Relaxed structures from a DFT study of the aqueous equilibrium [Hf(OH)4(H2O)2] + H2PO2⁻ + H⁺ ⇌ [Hf(H2PO2)(OH)3(H2O)2] + H2O; ligand, in any protonation state: hypophosphite

They can include metastable forms and fragments. Learned potentials proposed many of the starting structures.

A dissolved species (9 H, 1 Hf, 7 O and 1 P atoms, singlet), relaxed in B3LYP-D4 in a continuum of water:
18
pbc="F F F"
Hf -0.605 0.741 -0.52
O -0.88 -0.686 1.048
P -0.137 -1.456 2.155
O 1.327 -1.116 2.295
H -0.831 -1.219 3.354
H -0.315 -2.827 1.895
O -2.346 0.37 -1.455
O 0.217 -1.182 -1.584
O -1.235 2.262 0.624
O 1.515 0.746 0.394
O 0.304 1.745 -2.007
H -2.469 -0.307 -2.134
H 0.552 -1.904 -1.026
H 0.884 -1.047 -2.277
H -1.123 3.199 0.414
H 1.635 0.072 1.12
H 2.265 0.649 -0.215
H 1.243 1.961 -2.082

A dissolved species (11 H, 1 Hf, 8 O and 1 P atoms, singlet), relaxed in B3LYP-D4 in a continuum of water:
21
pbc="F F F"
Hf -0.06 -0.396 -0.885
O -0.138 1.131 2.714
P -1.124 1.69 1.718
O -1.012 1.122 0.294
H -0.999 3.087 1.613
H -2.447 1.476 2.146
O -1.675 -1.366 -1.694
O 1.282 -1.809 -1.447
O -1.046 -1.849 0.722
O -0.263 0.693 -2.609
O 1.258 -0.495 1.114
O 1.77 1.129 -0.861
H -1.903 -1.088 -2.592
H 2.175 -1.871 -1.082
H -1.954 -2.072 0.46
H -1.086 -1.572 1.652
H 0.279 1.478 -2.761
H 1.414 -1.388 1.458
H 0.841 0.03 1.851
H 2.31 1.188 -1.665
H 2.379 0.883 -0.145

A dissolved species (7 H, 1 Hf, 6 O and 1 P atoms, singlet), relaxed in B3LYP-D4 in a continuum of water:
15
pbc="F F F"
Hf 0.864 -0.537 -0.373
O -1.086 0.129 -0.765
P -2.241 1.009 -0.232
O -1.941 1.729 1.058
H -3.359 0.168 -0.105
H -2.564 1.908 -1.261
O 0.913 -1.741 -1.94
O 0.551 0.853 1.439
O 2.435 0.575 -0.898
O 1.274 -1.858 1.073
H 2.857 1.213 -0.304
H 1.525 -2.77 0.867
H 0.745 0.492 2.318
H 0.384 -2.433 -2.356
H -0.357 1.265 1.481

A dissolved species (9 H, 1 Hf, 7 O and 1 P atoms, singlet), relaxed in B3LYP-D4 in a continuum of water:
18
pbc="F F F"
Hf -0.167 -1.049 -0.504
O 1.029 0.735 -0.593
P 1.394 1.974 0.243
O 1.201 1.814 1.732
H 0.637 3.053 -0.248
H 2.727 2.295 -0.068
O -1.864 0.499 -0.003
O -1.459 -2.465 0.085
O 0.206 -0.661 1.729
O -0.779 -0.842 -2.409
O 1.404 -2.279 -0.701
H -0.451 -0.156 -3.006
H 2.205 -2.082 -1.206
H -1.757 1.031 0.804
H -2.295 -2.398 0.564
H -0.509 -0.856 2.355
H 0.548 0.254 1.935
H -2.071 1.132 -0.71

A dissolved species with 12 outer waters (33 H, 1 Hf, 19 O and 1 P atoms, singlet), relaxed in B3LYP-D4 in a continuum of water:
54
pbc="F F F"
Hf -1.066 0.716 0.706
O -1.147 -0.721 2.3
P -0.295 -1.456 3.341
O 1.199 -1.211 3.229
H -0.756 -1.085 4.614
H -0.573 -2.828 3.224
O -2.889 0.261 -0.041
O -0.263 -1.106 -0.421
O -1.528 2.181 2.004
O 1.137 0.814 1.301
O -0.503 1.95 -0.825
H -3.068 -0.688 -0.2
H 0.402 -1.688 0.053
H 0.171 -0.869 -1.288
H -1.262 2.17 2.952
H 1.386 0.128 1.96
H 1.788 0.752 0.548
H 0.263 2.532 -0.728
O -3.503 -1.861 -3.359
H -3.542 -0.885 -3.181
H -4.415 -2.118 -3.563
O -2.708 -2.538 -0.77
H -1.797 -2.182 -0.721
H -2.988 -2.38 -1.701
O -3.446 0.788 -2.706
H -2.586 1.081 -3.079
H -3.263 0.691 -1.739
O 2.565 -2.47 -3.439
H 3.068 -2.374 -2.596
H 3.22 -2.338 -4.141
O 1.032 -0.361 -2.621
H 0.466 0.194 -3.201
H 1.481 -1.067 -3.143
O -0.721 2.061 4.659
H -0.711 2.923 5.101
H 0.209 1.73 4.719
O 1.576 -2.633 0.775
H 2.39 -2.46 0.248
H 1.707 -2.18 1.634
O 3.672 -1.994 -0.925
H 3.557 -1.016 -0.85
H 4.595 -2.176 -0.692
O -0.834 1.485 -3.424
H -0.698 1.743 -2.465
H -0.65 2.283 -3.942
O 1.83 0.994 4.789
H 1.709 0.187 4.236
H 2.457 1.542 4.294
O 2.777 0.594 -0.811
H 2.15 0.387 -1.554
H 3.276 1.378 -1.085
O -1.736 4.708 1.034
H -1.653 3.782 1.385
H -1.481 4.633 0.103

A dissolved species with 12 outer waters (33 H, 1 Hf, 19 O and 1 P atoms, singlet), relaxed in B3LYP-D4 in a continuum of water:
54
pbc="F F F"
Hf -0.642 0.238 1.77
O -0.929 -1.147 3.387
P -0.212 -1.852 4.548
O 1.179 -1.34 4.856
H -1.04 -1.733 5.676
H -0.181 -3.226 4.254
O -2.43 -0.168 0.934
O 0.185 -1.613 0.777
O -1.236 1.9 2.705
O 1.392 0.419 2.785
O 0.287 1.177 0.177
H -2.59 -0.99 0.418
H 0.699 -2.371 1.179
H 0.459 -1.516 -0.166
H -0.744 2.553 3.219
H 1.453 -0.109 3.617
H 2.175 0.157 2.23
H 0.582 0.575 -0.535
O 2.759 2.285 0.298
H 2.969 2.561 -0.607
H 1.815 1.972 0.261
O 1.551 -3.625 1.827
H 2.009 -4.142 1.147
H 2.269 -3.214 2.374
O 3.514 -0.16 1.228
H 3.251 -0.803 0.553
H 3.406 0.724 0.792
O 3.334 -2.3 3.404
H 3.579 -1.545 2.842
H 2.618 -1.955 3.987
O 0.403 3.912 -3.477
H 0.353 3.199 -4.162
H 1.34 3.962 -3.235
O -1.105 0.375 -3.242
H -2 -0.035 -3.215
H -1.186 1.168 -2.654
O -3.655 -0.541 -2.659
H -3.779 0.236 -2.048
H -4.444 -0.579 -3.221
O -3.641 1.483 -0.863
H -2.891 2.018 -1.195
H -3.23 0.936 -0.143
O 0.008 1.846 -5.275
H -0.412 1.216 -4.639
H 0.805 1.394 -5.59
O -1.174 2.601 -1.611
H -0.581 3.147 -2.179
H -0.609 2.198 -0.903
O 0.775 -0.892 -1.761
H 0.094 -0.513 -2.377
H 1.597 -0.968 -2.265
O -2.908 -2.372 -0.734
H -2.041 -2.721 -0.991
H -3.197 -1.82 -1.498
